Relaxed structures: Im-3m Ta(110) on P63/mmc Li3P(0001)

8 cells of Ta(110) on 4 of Li3P(0001), with [3-31] along [1-100]; the film is strained by +3.0% and −2.4% in the plane and −0.2% along its normal. The learned potential PET-MAD placed the film on the substrate, for up to three pairs of terminations. DFT then relaxed up to 6 Å on each side of the interface, with the rest of the substrate held and the rest of the film rigid, and the same atoms of each slab alone.

The interface (Li72P24Ta40), relaxed in r2SCAN+rVV10:
136
Lattice="0 7.3111 0 -8.4421 0 0 0 0 46.08" pbc="T T F"
Li -6.33 1.22 6.833
Li -2.109 1.22 6.833
Li -8.441 4.876 6.833
Li -4.22 4.876 6.833
P -4.222 2.437 7.967
P -0.001 2.437 7.967
P -6.332 6.093 7.967
P -2.111 6.093 7.967
Li -4.221 0 8.08
Li 0 0 8.08
Li -6.332 3.655 8.08
Li -2.111 3.655 8.08
Li -6.333 1.218 9.256
Li -2.112 1.218 9.256
Li -4.223 4.874 9.256
Li -0.002 4.874 9.256
Li -4.223 2.437 10.492
Li -0.002 2.437 10.492
Li -6.334 6.093 10.492
Li -2.113 6.093 10.492
Li -4.221 0 11.73
Li 0 0 11.73
P -6.332 1.219 11.73
P -2.111 1.219 11.73
Li -6.332 3.656 11.73
Li -2.111 3.656 11.73
P -4.221 4.874 11.73
P 0 4.874 11.73
Li -4.221 2.437 12.981
Li 0 2.437 12.981
Li -6.332 6.093 12.981
Li -2.111 6.093 12.981
Li -6.332 1.219 14.246
Li -2.111 1.219 14.246
Li -4.221 4.874 14.246
Li 0 4.874 14.246
Li -4.221 0 15.497
Li 0 0 15.497
P -4.221 2.437 15.497
P 0 2.437 15.497
Li -6.332 3.656 15.497
Li -2.111 3.656 15.497
P -6.332 6.093 15.497
P -2.111 6.093 15.497
Li -6.332 1.219 16.748
Li -2.111 1.219 16.748
Li -4.221 4.874 16.748
Li 0 4.874 16.748
Li -4.221 2.437 18.013
Li 0 2.437 18.013
Li -6.332 6.093 18.013
Li -2.111 6.093 18.013
Li -4.221 0 19.264
Li 0 0 19.264
P -6.332 1.219 19.264
P -2.111 1.219 19.264
Li -6.332 3.656 19.264
Li -2.111 3.656 19.264
P -4.221 4.874 19.264
P 0 4.874 19.264
Li -4.221 2.437 20.515
Li 0 2.437 20.515
Li -6.332 6.093 20.515
Li -2.111 6.093 20.515
Li -6.332 1.219 21.78
Li -2.111 1.219 21.78
Li -4.221 4.874 21.78
Li 0 4.874 21.78
P -0.009 2.426 22.991
Li -6.345 3.658 23.025
Li -2.122 3.655 23.036
P -6.328 6.093 23.035
P -2.13 6.08 23.011
Li -0.008 7.297 23.016
Li -4.232 0.006 23.086
P -4.244 2.449 23.072
Li -2.091 1.264 24.209
Li -0.005 4.784 24.19
Li -6.414 1.286 24.308
Li -4.239 4.851 24.268
Li -4.244 1.94 25.547
Li -0.069 2.49 25.508
Li -6.731 6.268 25.479
Li -1.742 6.282 25.456
P -8.439 4.865 26.643
P -2.152 1.163 26.672
P -6.333 1.139 26.948
Li -0.056 0.114 27.246
Li -2.093 3.665 27.334
Li -4.364 7.04 27.36
Li -6.202 3.553 27.632
Li -0.013 2.451 27.868
Li -3.936 2.034 28.023
Li -6.764 6.02 28.001
Li -1.923 6.241 28.031
P -4.095 4.805 28.462
Ta -6.608 1.011 29.894
Ta -1.453 1.756 30.266
Ta -2.348 4.49 30.328
Ta -3.551 7.263 30.338
Ta -4.571 2.747 30.43
Ta -7.836 3.671 30.36
Ta -5.637 5.509 30.37
Ta -0.234 6.466 30.423
Ta -5.1 0.469 32.513
Ta -8.243 1.374 32.498
Ta -2.971 2.253 32.6
Ta -6.163 3.201 32.582
Ta -0.863 4.097 32.622
Ta -4.022 5.001 32.576
Ta -7.195 5.949 32.634
Ta -1.93 6.863 32.591
Ta -6.669 0.909 34.917
Ta -1.392 1.823 34.917
Ta -4.558 2.736 34.917
Ta -7.724 3.65 34.917
Ta -2.448 4.564 34.917
Ta -5.613 5.478 34.917
Ta -0.337 6.392 34.917
Ta -3.503 7.306 34.917
Ta -5.085 0.455 37.275
Ta -8.251 1.369 37.275
Ta -2.975 2.283 37.275
Ta -6.14 3.197 37.275
Ta -0.864 4.111 37.275
Ta -4.03 5.024 37.275
Ta -7.196 5.938 37.275
Ta -1.919 6.852 37.275
Ta -6.669 0.913 39.476
Ta -1.393 1.827 39.476
Ta -4.559 2.74 39.476
Ta -7.725 3.654 39.476
Ta -2.448 4.568 39.476
Ta -5.614 5.482 39.476
Ta -0.338 6.396 39.476
Ta -3.503 7.31 39.476

The strained slab of Im-3m Ta(110) alone (Ta40), relaxed in r2SCAN+rVV10:
40
Lattice="0 7.3111 0 -8.4421 0 0 0 0 22.4" pbc="T T F"
Ta -6.719 0.899 6.645
Ta -1.443 1.814 6.644
Ta -4.609 2.728 6.645
Ta -7.774 3.641 6.645
Ta -2.498 4.555 6.644
Ta -5.665 5.469 6.644
Ta -0.388 6.384 6.644
Ta -3.553 7.297 6.645
Ta -5.136 0.443 8.874
Ta -8.302 1.357 8.873
Ta -3.026 2.271 8.873
Ta -6.192 3.185 8.874
Ta -0.915 4.098 8.874
Ta -4.081 5.012 8.873
Ta -7.247 5.926 8.873
Ta -1.97 6.84 8.874
Ta -6.719 0.9 11.201
Ta -1.443 1.814 11.201
Ta -4.609 2.728 11.201
Ta -7.775 3.642 11.201
Ta -2.498 4.556 11.201
Ta -5.664 5.47 11.201
Ta -0.388 6.384 11.201
Ta -3.554 7.298 11.201
Ta -5.136 0.447 13.559
Ta -8.302 1.361 13.559
Ta -3.025 2.275 13.559
Ta -6.191 3.188 13.559
Ta -0.915 4.102 13.559
Ta -4.08 5.016 13.559
Ta -7.246 5.93 13.559
Ta -1.97 6.844 13.559
Ta -6.72 0.904 15.76
Ta -1.444 1.818 15.76
Ta -4.609 2.732 15.76
Ta -7.775 3.646 15.76
Ta -2.499 4.56 15.76
Ta -5.665 5.474 15.76
Ta -0.388 6.388 15.76
Ta -3.554 7.302 15.76
